Relaxed point defects in GeSn3O8 (Immm)

Each is one defect in a periodic cell, named by the atoms that it adds and removes. Nearby atoms may have rearranged, and its site needn't be the most stable one. Unless it was free, the lattice is the bulk crystal's, which may come from another functional.

One O vacancy (Ge8O63Sn24, charge +1, atomic moments summing to 0.7 μB), loosely relaxed in r2SCAN:
95
Lattice="6.6092 -6.6273 6.2382 6.6092 6.6273 6.2382 -6.6092 -6.6273 6.2382" pbc="T T T"
O 0.001 -1.151 1.439
O -1.337 -3.273 3.117
O 1.341 -3.272 3.117
O 1.997 0.054 3.101
O -3.298 -4.553 4.568
O 3.3 -4.553 4.569
O 3.325 -2.064 4.581
O 3.328 2.073 4.577
Sn 0.002 -3.314 4.686
Sn 3.311 0.008 4.676
O 0.001 -1.242 4.785
O -4.676 -6.593 6.239
O 4.68 -6.592 6.239
Sn -3.303 -3.317 6.241
O -1.304 -3.312 6.234
O 1.308 -3.31 6.234
Sn 3.307 -3.317 6.241
Ge 0.002 -0.001 6.246
O 1.967 -0.004 6.236
O 4.66 0.007 6.238
O 5.315 3.363 6.233
O 5.324 -3.438 6.281
O 0.001 -7.884 7.685
O 0.003 -5.402 7.695
O 0.001 -1.256 7.67
O 6.61 -1.208 7.698
O 6.612 1.266 7.687
Sn -3.288 -6.625 7.796
Sn 3.292 -6.625 7.795
Sn 0.002 -3.334 7.783
Sn 6.611 -3.211 7.828
Sn 3.314 0.005 7.795
Sn 6.611 3.327 7.792
O -3.278 -4.563 7.903
O 3.28 -4.562 7.903
O 3.341 -2.07 7.902
O 3.318 2.077 7.903
O 4.616 -6.571 9.339
O -1.338 -3.319 9.346
O 1.342 -3.318 9.346
Sn 0.002 -0.008 9.304
O 2.002 -0.006 9.344
Ge -3.298 -9.936 9.357
O -1.339 -9.948 9.367
O 1.343 -9.947 9.367
Ge 3.301 -9.936 9.357
Sn 0.002 -6.667 9.357
O -1.996 -6.639 9.361
O 2 -6.641 9.361
Sn 6.611 -6.623 9.406
O 5.267 -3.359 9.364
O 7.955 -3.359 9.364
Ge -3.281 -3.319 9.355
Ge 3.285 -3.319 9.355
O 4.616 0.01 9.352
Sn 6.611 0.043 9.37
O 8.606 0.008 9.352
O 3.29 -8.691 10.819
O 3.284 -4.554 10.815
O 3.309 -2.065 10.805
O 9.914 -2.064 10.805
Sn 0.002 -9.974 10.933
Sn 3.303 -6.62 10.914
Sn 0.002 -3.363 10.905
Sn 6.611 -3.315 10.936
O 0.001 -1.298 10.942
Sn 3.304 0.006 10.9
Sn 9.918 0.006 10.901
O 0.002 -5.404 11.016
O 6.61 -1.242 11.011
O 6.611 1.254 11.034
O 0.001 -7.902 11.05
O 6.612 -5.38 11.055
Ge 0.002 -0.127 12.338
O 1.29 -10.062 12.519
Ge 0.002 -6.611 12.473
O 1.953 -6.622 12.475
O 4.646 -6.63 12.475
O 1.297 -3.263 12.471
Sn 3.305 -3.307 12.476
O 5.303 -3.313 12.484
O 7.918 -3.311 12.484
Sn 9.917 -3.307 12.476
O 4.643 -0.007 12.465
Ge 6.611 -0.009 12.477
O 8.579 -0.008 12.465
O 6.612 -5.381 13.918
Sn 3.298 -6.622 14.033
Sn 6.611 -3.318 14.038
O 3.273 -8.698 14.14
O 3.293 -4.551 14.141
O 3.303 -2.06 14.144
O 9.92 -2.06 14.144
O 4.61 -6.632 15.582
O 6.611 -5.421 17.228

One Ge vacancy (Ge7O64Sn24, charge -4), loosely relaxed in r2SCAN:
95
Lattice="6.6092 -6.6273 6.2382 6.6092 6.6273 6.2382 -6.6092 -6.6273 6.2382" pbc="T T T"
O -0.002 -1.392 1.682
Sn -0.002 -0.001 3.043
O 2.022 -0.004 3.145
Ge 3.303 3.313 3.118
O -3.34 -4.546 4.562
O 3.336 -4.546 4.562
O 3.281 -2.065 4.584
O 3.278 2.063 4.583
Sn -0.002 -3.302 4.676
Sn 3.308 -0.001 4.669
O -0.004 -1.244 4.798
O -4.526 -6.626 6.237
O -1.891 -6.627 6.238
O 4.522 -6.625 6.238
Sn -3.325 -3.334 6.237
O -1.313 -3.333 6.238
O 1.309 -3.331 6.237
Sn 3.321 -3.333 6.237
O 5.304 -3.219 6.237
Ge -0.002 -0.001 6.238
O 1.972 -0.002 6.237
O 4.649 0 6.238
Ge 6.608 0 6.237
O 5.304 3.213 6.238
O -0.002 -7.883 7.697
O 0.001 -5.373 7.698
O -0.002 -1.244 7.677
O 6.607 -1.233 7.698
O 6.609 1.232 7.699
Sn -3.335 -6.628 7.783
Sn 3.329 -6.628 7.783
Sn -0.002 -3.302 7.799
Sn 6.608 -3.317 7.806
Sn 3.306 -0.001 7.806
Sn 6.608 3.315 7.807
O 6.613 -5.236 7.921
O -3.341 -4.546 7.913
O 3.334 -4.546 7.912
O 3.281 -2.065 7.891
O 3.278 2.063 7.891
O -1.371 -9.822 9.323
O 1.368 -9.822 9.323
O -2.003 -6.627 9.34
Sn -0.002 -6.628 9.342
O 1.999 -6.629 9.341
O -1.371 -3.434 9.323
O 1.368 -3.43 9.324
O 2.022 -0.003 9.331
O 4.583 -6.626 9.382
Ge 3.303 -3.314 9.356
O 5.238 -3.197 9.388
O 7.977 -3.193 9.389
Sn -0.002 0 9.432
O 4.606 0 9.372
Sn 6.607 -0.001 9.37
O 8.609 -0.002 9.373
O 5.238 3.194 9.389
O 7.977 3.195 9.39
Ge 3.303 3.313 9.356
Ge 9.912 3.313 9.356
O 3.327 -8.692 10.822
O 3.325 -4.564 10.821
O 3.271 -2.082 10.801
O 9.948 -2.083 10.801
O -0.009 -1.391 10.793
Sn -0.002 -9.943 10.905
Sn 3.299 -6.628 10.906
Sn -0.002 -3.311 10.906
Sn 6.607 -3.327 10.914
Sn 3.276 -0.001 10.93
Sn 9.941 -0.001 10.929
O -0.004 -7.86 11.014
O -0.001 -5.395 11.014
O 6.608 -5.385 11.036
O 6.605 -1.256 11.015
O 6.608 1.254 11.015
O 1.301 -9.843 12.474
O 1.957 -6.628 12.475
O 4.634 -6.627 12.476
O 1.301 -3.41 12.475
Sn 3.285 -3.295 12.476
O 5.296 -3.298 12.475
O 7.918 -3.296 12.475
Sn 9.929 -3.296 12.475
Ge 6.608 -0.001 12.475
O 8.497 -0.002 12.474
O 6.609 -5.384 13.915
Sn 3.298 -6.628 14.044
Sn 6.608 -3.326 14.036
O 3.327 -8.692 14.129
O 3.325 -4.564 14.129
O 3.269 -2.082 14.151
O 9.946 -2.083 14.15
O 4.584 -6.627 15.567
O 6.605 -5.236 17.03

One Ge vacancy (Ge7O64Sn24, charge -3, atomic moments summing to 0.8 μB), loosely relaxed in r2SCAN:
95
Lattice="6.6092 -6.6273 6.2382 6.6092 6.6273 6.2382 -6.6092 -6.6273 6.2382" pbc="T T T"
O 0 -1.375 1.658
Sn -0.002 -0.001 3.069
O 2.017 -0.003 3.135
Ge 3.303 3.313 3.118
O -3.334 -4.547 4.564
O 3.328 -4.547 4.564
O 3.284 -2.065 4.581
O 3.281 2.063 4.58
Sn -0.002 -3.306 4.679
Sn 3.306 -0.001 4.669
O -0.003 -1.245 4.797
O -1.897 -6.627 6.238
O 4.541 -6.626 6.238
O -1.312 -3.329 6.238
O 1.308 -3.327 6.237
Sn 3.316 -3.327 6.237
O 5.305 -3.239 6.237
Ge -0.002 -0.001 6.238
O 1.969 -0.002 6.237
O 4.648 0 6.237
Ge 6.608 0 6.237
O 5.305 3.235 6.238
Sn 3.316 3.325 6.237
O -0.002 -7.882 7.697
O 0 -5.374 7.697
O -0.003 -1.245 7.678
O 6.607 -1.233 7.697
O 6.609 1.231 7.698
Sn -3.324 -6.628 7.782
Sn 3.319 -6.628 7.782
Sn -0.002 -3.306 7.796
Sn 6.607 -3.305 7.806
Sn 3.305 -0.001 7.806
Sn 6.607 3.303 7.807
O 6.613 -5.255 7.894
O -3.335 -4.547 7.91
O 3.329 -4.547 7.91
O 3.283 -2.065 7.894
O 3.281 2.063 7.894
O -1.367 -9.846 9.33
O 1.363 -9.844 9.329
O -2.003 -6.627 9.343
Sn -0.002 -6.628 9.341
O 2 -6.629 9.344
O -1.367 -3.412 9.33
O 1.363 -3.41 9.33
O 2.017 -0.002 9.34
Ge 3.303 -9.941 9.356
O 4.589 -6.627 9.373
Ge 3.303 -3.314 9.356
O 5.243 -3.219 9.382
O 7.972 -3.217 9.382
Sn -0.001 -0.001 9.407
O 4.606 0 9.369
Sn 6.608 -0.001 9.372
O 8.609 -0.002 9.37
O 5.243 3.216 9.383
O 7.972 3.218 9.383
Ge 9.912 3.313 9.356
O 3.324 -8.692 10.819
O 3.322 -4.564 10.818
O 3.276 -2.081 10.803
O 9.941 -2.082 10.803
O -0.007 -1.375 10.815
Sn -0.001 -9.932 10.905
Sn 3.3 -6.628 10.907
Sn -0.002 -3.323 10.906
Sn 6.607 -3.323 10.917
Sn 3.286 -0.001 10.931
Sn 9.93 -0.001 10.93
O -0.004 -7.86 11.015
O -0.001 -5.396 11.016
O 6.608 -5.384 11.035
O 6.605 -1.255 11.016
O 6.608 1.253 11.016
Sn 3.289 -9.955 12.475
O 1.3 -9.864 12.475
O 1.958 -6.629 12.475
O 4.636 -6.627 12.476
O 1.3 -3.389 12.476
Sn 3.289 -3.301 12.475
O 5.297 -3.302 12.475
O 7.917 -3.299 12.475
O 2.065 0 12.475
Ge 6.608 -0.001 12.476
O 8.503 -0.002 12.475
O 6.609 -5.383 13.917
Sn 3.3 -6.628 14.044
Sn 6.607 -3.323 14.033
O 3.323 -8.692 14.133
O 3.321 -4.564 14.132
O 3.277 -2.081 14.148
O 9.94 -2.082 14.148
O 4.589 -6.626 15.577
O 6.605 -5.252 17.053

One Sn vacancy (Ge8O64Sn23, charge -4), loosely relaxed in r2SCAN:
95
Lattice="6.6092 -6.6273 6.2382 6.6092 6.6273 6.2382 -6.6092 -6.6273 6.2382" pbc="T T T"
O -0.102 -1.255 1.438
O -1.358 -3.317 3.122
Sn 0.023 0 3.1
O 1.931 -0.005 3.118
Sn 3.303 -0.001 4.484
O -3.305 -4.552 4.578
O 3.303 -4.558 4.561
O 3.304 -2.091 4.581
O 3.302 2.089 4.58
Sn -0.007 -3.309 4.687
O -0.056 -1.256 4.801
O -1.295 -3.32 6.24
O 1.307 -3.288 6.242
Sn 3.303 -3.306 6.23
O 5.298 -3.289 6.242
Ge 0.026 0 6.228
O 1.969 -0.002 6.214
O 4.638 0 6.214
Ge 6.581 0 6.228
Sn 3.303 3.304 6.23
O 5.299 3.287 6.242
Sn -3.306 -3.412 6.307
O 0.1 -7.883 7.676
O 0.099 -5.372 7.676
O 6.507 -5.371 7.677
O 0.01 -1.251 7.692
O 6.595 -1.251 7.692
O 6.596 1.251 7.693
Sn 3.303 -6.628 7.794
Sn -0.003 -3.333 7.797
Sn 6.608 -3.333 7.797
Sn 3.303 -0.001 7.794
Sn 6.609 3.333 7.797
O 3.303 -4.555 7.907
O 3.304 -2.075 7.911
O 3.302 2.074 7.91
O -3.305 -4.509 7.965
Ge -3.306 -9.911 9.332
Sn -0.026 -6.628 9.338
Ge -3.306 -3.344 9.331
O 8.6 -0.001 9.347
O 1.356 -9.944 9.36
Ge 3.303 -9.938 9.383
O -1.933 -6.63 9.356
O 2.001 -6.628 9.363
O 4.605 -6.627 9.363
O -1.313 -3.292 9.366
O 1.355 -3.311 9.36
Ge 3.303 -3.316 9.384
O 5.251 -3.311 9.361
O 7.919 -3.293 9.365
Sn 0.015 0 9.357
O 2.016 -0.001 9.377
O 4.59 0.001 9.377
Sn 6.591 0 9.357
O 7.919 3.291 9.366
O 3.303 -2.075 10.817
O 9.913 -2.07 10.799
Sn 0.004 -9.936 10.925
O 3.304 -8.709 10.85
Sn 3.303 -6.628 10.926
O 3.303 -4.545 10.85
Sn 0.004 -3.319 10.925
Sn 6.603 -3.319 10.925
Sn 9.913 -0.001 10.899
O 0.052 -7.883 11.039
O 0.052 -5.372 11.039
O 6.556 -5.372 11.039
O -0.076 -1.266 10.988
O 6.684 -1.266 10.987
O 6.683 1.266 10.988
Sn 3.303 0 11.064
O 1.853 0.004 12.408
O 4.753 -0.002 12.408
O 1.292 -9.947 12.478
O 1.948 -6.628 12.477
O 4.658 -6.627 12.477
O 1.292 -3.307 12.478
O 5.315 -3.309 12.478
O 7.917 -3.339 12.48
Sn 3.304 -3.216 12.546
Ge 0.059 0.001 12.461
Ge 6.546 0 12.461
O 8.582 -0.001 12.462
O 11.244 0 12.462
O 6.621 -5.377 13.931
Sn 3.303 -6.628 14.028
Sn 6.607 -3.295 14.035
O 3.302 -8.648 14.13
O 3.303 -4.608 14.131
O 9.913 -2.074 14.145
O 3.303 -2.119 14.204
O 4.615 -6.628 15.585
O 5.296 -3.336 15.604
O 6.531 -5.361 17.225

One Sn vacancy (Ge8O64Sn23, charge -3, atomic moments summing to 0.8 μB), loosely relaxed in r2SCAN:
95
Lattice="6.6092 -6.6273 6.2382 6.6092 6.6273 6.2382 -6.6092 -6.6273 6.2382" pbc="T T T"
O -0.093 -1.256 1.441
O -1.357 -3.318 3.125
Sn 0.014 0 3.094
O 1.953 -0.005 3.085
Sn 3.303 -0.001 4.512
O -3.306 -4.555 4.581
O 3.303 -4.557 4.569
O 3.304 -2.082 4.578
O 3.303 2.08 4.576
Sn -0.007 -3.312 4.684
O -0.036 -1.253 4.79
O -1.296 -3.323 6.246
O 1.307 -3.287 6.237
Sn 3.303 -3.305 6.236
O 5.299 -3.289 6.237
Ge 0.026 0 6.227
O 1.971 -0.001 6.211
O 4.635 0 6.212
Ge 6.58 0 6.227
Sn 3.303 3.304 6.236
O 5.299 3.286 6.238
Sn -3.306 -3.404 6.296
O 0.09 -7.884 7.679
O 0.091 -5.371 7.679
O 6.516 -5.371 7.68
O 0.013 -1.249 7.688
O 6.593 -1.249 7.689
O 6.594 1.248 7.689
Sn 3.303 -6.628 7.794
Sn 0.007 -3.327 7.798
Sn 6.6 -3.327 7.798
Sn 3.303 -0.001 7.802
Sn 6.6 3.327 7.799
O 3.303 -4.554 7.909
O 3.304 -2.074 7.913
O 3.302 2.073 7.912
O -3.306 -4.534 7.978
Ge -3.306 -9.928 9.346
O -1.956 -6.631 9.324
Sn -0.016 -6.627 9.333
Ge -3.306 -3.327 9.346
O 8.601 -0.001 9.345
O 1.355 -9.945 9.363
Ge 3.303 -9.939 9.383
O 2.003 -6.628 9.363
O 4.604 -6.627 9.363
O -1.32 -3.301 9.359
O 1.355 -3.31 9.363
Ge 3.303 -3.316 9.384
O 5.252 -3.31 9.363
O 7.927 -3.301 9.359
Sn 0.014 0 9.356
O 2.015 -0.001 9.382
O 4.591 0 9.382
Sn 6.591 0 9.357
O 7.927 3.299 9.36
O 3.304 -8.709 10.849
O 3.303 -4.546 10.849
O 3.303 -2.072 10.821
O 9.913 -2.072 10.806
Sn 0.004 -9.94 10.922
Sn 3.303 -6.628 10.924
Sn 0.004 -3.315 10.922
Sn 6.603 -3.316 10.922
Sn 9.912 -0.001 10.899
O 0.031 -7.88 11.027
O 0.033 -5.375 11.028
O 6.574 -5.375 11.028
O -0.072 -1.265 10.991
O 6.678 -1.265 10.99
O 6.677 1.264 10.991
Sn 3.303 0 11.062
O 1.855 0.003 12.423
O 4.751 0 12.423
O 1.293 -9.949 12.484
O 1.947 -6.628 12.476
O 4.659 -6.627 12.476
O 1.294 -3.303 12.484
O 5.313 -3.305 12.484
O 7.917 -3.339 12.476
Sn 3.304 -3.224 12.535
Ge 0.048 0 12.461
Ge 6.558 -0.001 12.461
O 8.58 -0.001 12.462
O 11.245 0 12.462
O 6.623 -5.379 13.927
Sn 3.303 -6.628 14.028
Sn 6.616 -3.3 14.037
O 3.303 -8.663 14.131
O 3.302 -4.592 14.131
O 9.913 -2.074 14.147
O 3.303 -2.093 14.218
O 4.614 -6.627 15.583
O 5.288 -3.329 15.598
O 6.538 -5.363 17.229

One interstitial O atom (Ge8O65Sn24, charge -2), loosely relaxed in r2SCAN:
97
Lattice="6.6092 -6.6273 6.2382 6.6092 6.6273 6.2382 -6.6092 -6.6273 6.2382" pbc="T T T"
O 0.25 -1.172 1.227
O -0.805 -1.999 3.12
Sn -0.01 -0.142 3.118
O 2.002 0.016 3.117
O -3.449 -4.587 4.618
O 3.357 -4.569 4.578
Sn -0.078 -3.23 4.606
O 3.303 -2.066 4.571
O 3.31 2.078 4.564
Sn 3.294 0.004 4.677
O 0.257 -1.172 5.009
O -1.937 -6.625 6.245
O 4.665 -6.618 6.232
O -4.586 -6.514 6.2
O 1.28 -3.355 6.196
O -1.32 -3.309 6.223
Sn 3.275 -3.319 6.227
O 5.291 -3.293 6.232
O 4.673 0.003 6.229
O 2.024 0.116 6.274
O 5.288 3.316 6.251
O 6.687 1.251 7.636
O -0.001 -7.852 7.696
O 0.016 -5.37 7.698
O 6.617 -5.354 7.703
O 0.024 -1.225 7.724
O 6.617 -1.229 7.706
Sn -3.315 -6.623 7.796
Sn 3.342 -6.642 7.811
Sn 0.011 -3.294 7.766
Sn 6.589 -3.302 7.804
Sn 3.338 -0.009 7.804
O 3.258 -4.556 7.888
O -3.299 -4.549 7.91
O 3.266 -2.076 7.888
O 3.158 2.041 7.857
Sn 6.529 3.397 7.869
O -1.35 -9.914 9.356
O 1.341 -9.905 9.356
O 2.013 -6.675 9.356
O -2.001 -6.619 9.356
Sn 0.007 -6.6 9.356
O 4.605 -6.365 9.357
Ge -3.299 -3.307 9.356
O -1.33 -3.31 9.356
O 1.335 -3.315 9.356
Ge 3.285 -3.323 9.356
O 5.23 -3.286 9.356
O 7.954 -3.285 9.356
O 4.618 -0.155 9.356
Sn 0.019 0.001 9.356
O 2.021 -0.003 9.356
O 8.62 0.001 9.356
Sn 6.604 0.113 9.356
O 5.163 2.482 9.353
Ge 3.39 3.204 9.356
O 8.004 3.194 9.356
Ge 9.898 3.299 9.356
O 3.391 -8.732 10.781
O 3.259 -4.556 10.824
O 3.267 -2.076 10.825
O 9.928 -2.066 10.81
Sn 0.001 -9.909 10.914
Sn 3.342 -6.642 10.902
Sn 0.011 -3.294 10.947
Sn 6.59 -3.302 10.908
Sn 3.337 -0.009 10.908
Sn 9.922 0 10.915
O -0.001 -7.852 11.016
O 0.017 -5.37 11.015
O 6.617 -5.354 11.01
O 0.023 -1.225 10.988
O 6.617 -1.229 11.006
O 6.685 1.252 11.076
Ge 0.047 -13.183 12.444
O 1.29 -9.888 12.483
Sn 3.288 -9.945 12.475
O 1.992 -6.675 12.452
Ge 0.021 -6.623 12.481
O 4.667 -6.62 12.48
Ge 6.657 -6.556 12.507
O 1.279 -3.352 12.518
Sn 3.274 -3.319 12.485
O 5.291 -3.293 12.48
O 7.899 -3.26 12.468
Sn 9.897 -3.318 12.476
Ge 6.63 0.005 12.47
O 8.601 -0.048 12.498
Sn 3.313 -6.628 14.034
O 6.608 -5.348 13.952
Sn 6.61 -3.282 14.037
O 3.318 -8.693 14.141
O 3.357 -4.569 14.133
O 3.302 -2.066 14.142
O 10.001 -2.104 14.169
O 4.619 -6.629 15.594
O 6.609 -5.348 17.237

One interstitial O atom (Ge8O65Sn24, charge -1, atomic moments summing to 0.9 μB), loosely relaxed in r2SCAN:
97
Lattice="6.6092 -6.6273 6.2382 6.6092 6.6273 6.2382 -6.6092 -6.6273 6.2382" pbc="T T T"
O 0.212 -1.178 1.296
O -0.87 -2.162 3.121
Sn -0.005 -0.121 3.118
O 2.006 0.011 3.118
O -3.474 -4.583 4.613
O 3.359 -4.566 4.582
O 3.305 -2.069 4.572
O 3.315 2.078 4.566
Sn -0.006 -3.257 4.65
Sn 3.301 0.003 4.677
O 0.217 -1.177 4.941
O -4.6 -6.551 6.211
O -1.939 -6.614 6.239
Ge 0.018 -6.614 6.232
O 4.67 -6.627 6.244
O -1.307 -3.306 6.212
O 1.303 -3.339 6.226
Sn 3.297 -3.315 6.237
O 5.3 -3.295 6.246
O 4.67 0.013 6.234
O 2.01 0.078 6.263
O 5.301 3.32 6.263
O 0.001 -7.851 7.691
O 0.014 -5.366 7.694
O 6.619 -5.361 7.708
O 0.023 -1.224 7.707
O 6.614 -1.229 7.702
O 6.669 1.258 7.665
Sn -3.308 -6.624 7.796
Sn 3.329 -6.639 7.806
Sn 0.005 -3.292 7.777
Sn 6.605 -3.308 7.807
Sn 3.328 -0.004 7.801
Sn 6.601 3.37 7.825
O 3.281 -4.557 7.897
O -3.295 -4.55 7.907
O 3.298 -2.069 7.9
O 3.132 2.044 7.861
O -1.345 -9.915 9.356
O 1.312 -9.899 9.356
O 2.012 -6.655 9.356
O -1.998 -6.622 9.356
Sn 0.007 -6.603 9.356
O 4.616 -6.454 9.356
Ge -3.296 -3.306 9.356
O -1.331 -3.306 9.356
O 1.34 -3.307 9.356
Ge 3.297 -3.32 9.356
O 5.249 -3.285 9.356
O 7.964 -3.279 9.356
Sn 0.022 0.003 9.356
O 2.02 -0.019 9.356
O 4.627 -0.011 9.356
O 8.639 -0.001 9.356
Sn 6.636 0.051 9.356
O 5.08 2.594 9.352
Ge 3.247 3.239 9.356
O 8.009 3.198 9.356
O 3.346 -8.725 10.784
O 3.282 -4.557 10.815
O 3.299 -2.069 10.813
O 9.936 -2.066 10.814
Sn -0.012 -9.911 10.928
Sn 3.329 -6.639 10.905
Sn 0.005 -3.292 10.936
Sn 6.605 -3.307 10.905
Sn 3.328 -0.004 10.911
Sn 9.939 -0.001 10.918
O 0.001 -7.851 11.02
O 0.014 -5.366 11.019
O 6.619 -5.361 11.005
O 0.022 -1.224 11.005
O 6.614 -1.229 11.009
O 6.668 1.258 11.047
Ge 0.045 -13.193 12.456
O 1.293 -9.892 12.484
Sn 3.295 -9.945 12.473
O 1.987 -6.651 12.464
Ge 0.018 -6.614 12.48
O 4.671 -6.629 12.468
Ge 6.655 -6.566 12.495
O 1.303 -3.338 12.488
Sn 3.296 -3.315 12.476
O 5.3 -3.294 12.466
O 7.902 -3.264 12.466
Sn 9.904 -3.318 12.477
O 8.596 -0.024 12.486
O 6.61 -5.351 13.944
Sn 3.33 -6.628 14.032
Sn 6.597 -3.284 14.023
O 3.326 -8.694 14.137
O 3.359 -4.567 14.129
O 3.304 -2.069 14.14
O 9.956 -2.097 14.167
O 4.629 -6.629 15.594
Ge 3.31 -3.329 15.594
O 6.61 -5.351 17.245

One interstitial Ge atom (Ge9O64Sn24, charge +4), loosely relaxed in r2SCAN:
97
Lattice="6.6092 -6.6273 6.2382 6.6092 6.6273 6.2382 -6.6092 -6.6273 6.2382" pbc="T T T"
O 0.124 -1.268 1.482
Ge -1.647 -1.666 1.569
O -1.258 -3.047 2.89
O 2.027 -0.011 3.138
O 1.426 -3.355 3.251
O 3.381 2.017 4.543
O -3.238 -4.581 4.577
O 3.407 -4.608 4.631
O 3.347 -2.088 4.568
Sn -0.027 -3.252 4.701
Sn 3.333 -0.047 4.694
O -0.021 -1.189 4.769
O -4.599 -6.604 6.229
Ge -0.068 -6.585 6.227
Ge -6.443 -6.528 6.193
O 1.307 -3.297 6.227
Sn 3.303 -3.269 6.231
Ge 6.603 -0.042 6.232
O 1.954 0.061 6.228
Sn 3.23 3.157 6.177
O -1.963 -6.619 6.26
Sn -3.302 -3.335 6.262
O -1.306 -3.275 6.254
O 5.301 -3.3 6.283
O 4.636 -0.002 6.273
O 5.282 3.562 6.483
O 0.054 -7.83 7.706
O 0.084 -5.359 7.701
O 6.623 -5.393 7.681
O 6.643 -1.251 7.692
O 0.031 -1.223 7.699
O 6.594 1.176 7.697
Sn -3.291 -6.658 7.816
Sn 2.929 -6.393 7.784
Sn 0.029 -3.278 7.803
Sn 6.643 -3.288 7.797
Sn 3.269 -0.022 7.814
Sn 7.006 3.078 7.829
O -3.291 -4.584 7.911
O 3.32 -4.487 7.913
O 3.265 -2.059 7.917
O 3.287 2.087 7.935
O 4.631 -6.878 9.124
Ge -3.3 -3.33 9.34
O 5.274 -3.3 9.337
O 4.609 -0.013 9.331
O 1.281 -9.955 9.38
O -2.011 -6.671 9.357
Sn -0.05 -6.578 9.386
Sn 6.682 -6.468 9.433
O 7.959 -3.366 9.382
O -1.344 -3.286 9.358
O 1.343 -3.311 9.396
Ge 3.306 -3.269 9.377
O 1.994 0.042 9.397
Sn 6.606 -0.042 9.379
O 8.603 -0.013 9.382
O 1.958 -6.621 9.46
O 3.33 -8.739 10.771
O 3.399 -4.606 10.766
O 3.323 -2.082 10.831
O 9.933 -2.119 10.842
Sn -0.063 -9.91 10.946
Sn 3.348 -6.674 10.923
Sn -0.048 -3.265 10.923
Sn 6.58 -3.263 10.914
Sn 9.938 -0.056 10.906
Sn 3.356 -0.03 10.903
O -0.027 -7.856 11.015
O 6.574 -1.221 11.045
O 6.51 1.299 10.98
O -0.096 -5.333 11.078
O 6.53 -5.326 11.066
O -0.023 -1.202 11.07
O 1.307 -9.973 12.447
O 1.957 -6.632 12.449
O 1.346 -3.32 12.381
O 8.499 0.05 12.367
O 4.644 -6.65 12.488
Ge 6.603 -6.607 12.508
Sn 3.353 -3.361 12.458
O 5.313 -3.267 12.487
O 7.884 -3.303 12.474
O 11.2 -0.268 12.714
O 6.589 -5.353 13.937
Sn 3.27 -6.66 14.042
Sn 6.587 -3.279 14.03
O 3.271 -8.714 14.148
O 3.206 -4.578 14.144
O 3.247 -2.108 14.138
O 9.795 -2.04 14.127
O 4.605 -6.663 15.591
Sn 6.603 -6.604 15.586
Ge 3.371 -3.35 15.621
O 5.261 -3.32 15.585
Ge 9.722 -3.414 15.659
O 6.534 -5.359 17.27

One interstitial Ge atom (Ge9O64Sn24, charge +2), loosely relaxed in r2SCAN:
97
Lattice="6.6092 -6.6273 6.2382 6.6092 6.6273 6.2382 -6.6092 -6.6273 6.2382" pbc="T T T"
O -0.001 -1.234 1.433
O 1.117 -3.147 3.118
Ge 2.72 -2.319 3.117
O 2.071 -0.398 3.117
Sn -0.004 -0.014 3.117
O 3.233 2.118 4.549
O -3.323 -4.533 4.579
Sn -0.117 -3.303 4.727
O 3.328 -4.703 4.82
O 3.284 -1.88 4.817
O 0 -1.233 4.801
Sn 3.357 0.146 4.755
Ge -0.002 -6.602 6.238
Ge 6.607 -6.602 6.236
O -4.656 -6.543 6.207
O -1.932 -6.513 6.182
O 1.289 -3.272 6.227
O 5.321 -3.301 6.226
O 5.278 3.304 6.173
O -1.331 -3.323 6.301
Sn 3.305 -3.293 6.31
O 1.953 0.085 6.265
O 4.677 0.114 6.29
O -0.063 -7.855 7.699
Sn -3.252 -6.482 7.717
O -0.001 -5.36 7.695
O 6.67 -5.37 7.727
O -0.063 -1.205 7.728
O 6.612 -1.213 7.694
O 6.669 1.278 7.697
Sn 6.493 3.324 7.747
Sn 3.306 -6.61 7.82
Sn 0.023 -3.286 7.811
Sn 6.587 -3.287 7.809
Sn 3.302 0.03 7.819
O -3.377 -4.509 7.923
O 3.297 -4.545 7.928
O 3.312 -2.036 7.926
O 3.286 2.095 7.893
O 1.409 -9.885 9.355
Ge 3.305 -9.916 9.355
O -2.04 -6.614 9.355
Sn -0.011 -6.602 9.355
O 1.99 -6.635 9.355
O 4.617 -6.612 9.355
O -1.346 -3.338 9.356
O 1.358 -3.278 9.356
Ge 3.305 -3.289 9.355
O 5.252 -3.298 9.355
O 7.953 -3.24 9.355
O 1.993 0.033 9.355
Sn 6.617 0.027 9.355
O 8.646 0.045 9.355
O 4.617 0.054 9.355
O 5.202 3.307 9.356
O 3.325 -8.674 10.818
O 3.297 -4.544 10.782
O 9.983 -2.068 10.786
O 3.312 -2.036 10.785
Sn 3.306 -6.61 10.891
Sn 0.023 -3.287 10.9
Sn 6.587 -3.287 10.901
Sn 3.302 0.03 10.891
Sn 0.118 -9.899 10.963
O -0.063 -7.855 11.012
O -0.002 -5.36 11.016
O 6.669 -5.371 10.983
O -0.063 -1.206 10.983
O 6.612 -1.213 11.016
Sn 9.856 -0.097 10.995
O 6.668 1.278 11.014
O 1.928 -6.69 12.419
O 4.654 -6.667 12.445
Sn 3.305 -3.292 12.401
O 7.941 -3.253 12.411
O 1.331 -9.88 12.538
Sn 3.304 -9.918 12.457
Ge -0.002 -6.601 12.473
Ge 6.607 -6.602 12.475
O 1.289 -3.272 12.485
O 5.321 -3.301 12.484
Sn 9.914 -3.29 12.491
O 8.537 -0.064 12.53
O 11.263 -0.038 12.504
O 6.607 -5.343 13.91
O 3.33 -4.703 13.89
O 3.285 -1.879 13.895
Sn 3.247 -6.725 13.954
Sn 6.727 -3.272 13.985
O 9.934 -2.046 14.131
O 3.373 -8.696 14.163
Ge 3.305 -9.916 15.593
Sn 6.615 -6.563 15.594
O 4.537 -6.177 15.594
Ge 3.894 -4.271 15.594
O 5.492 -3.432 15.593
O 6.608 -5.343 17.278
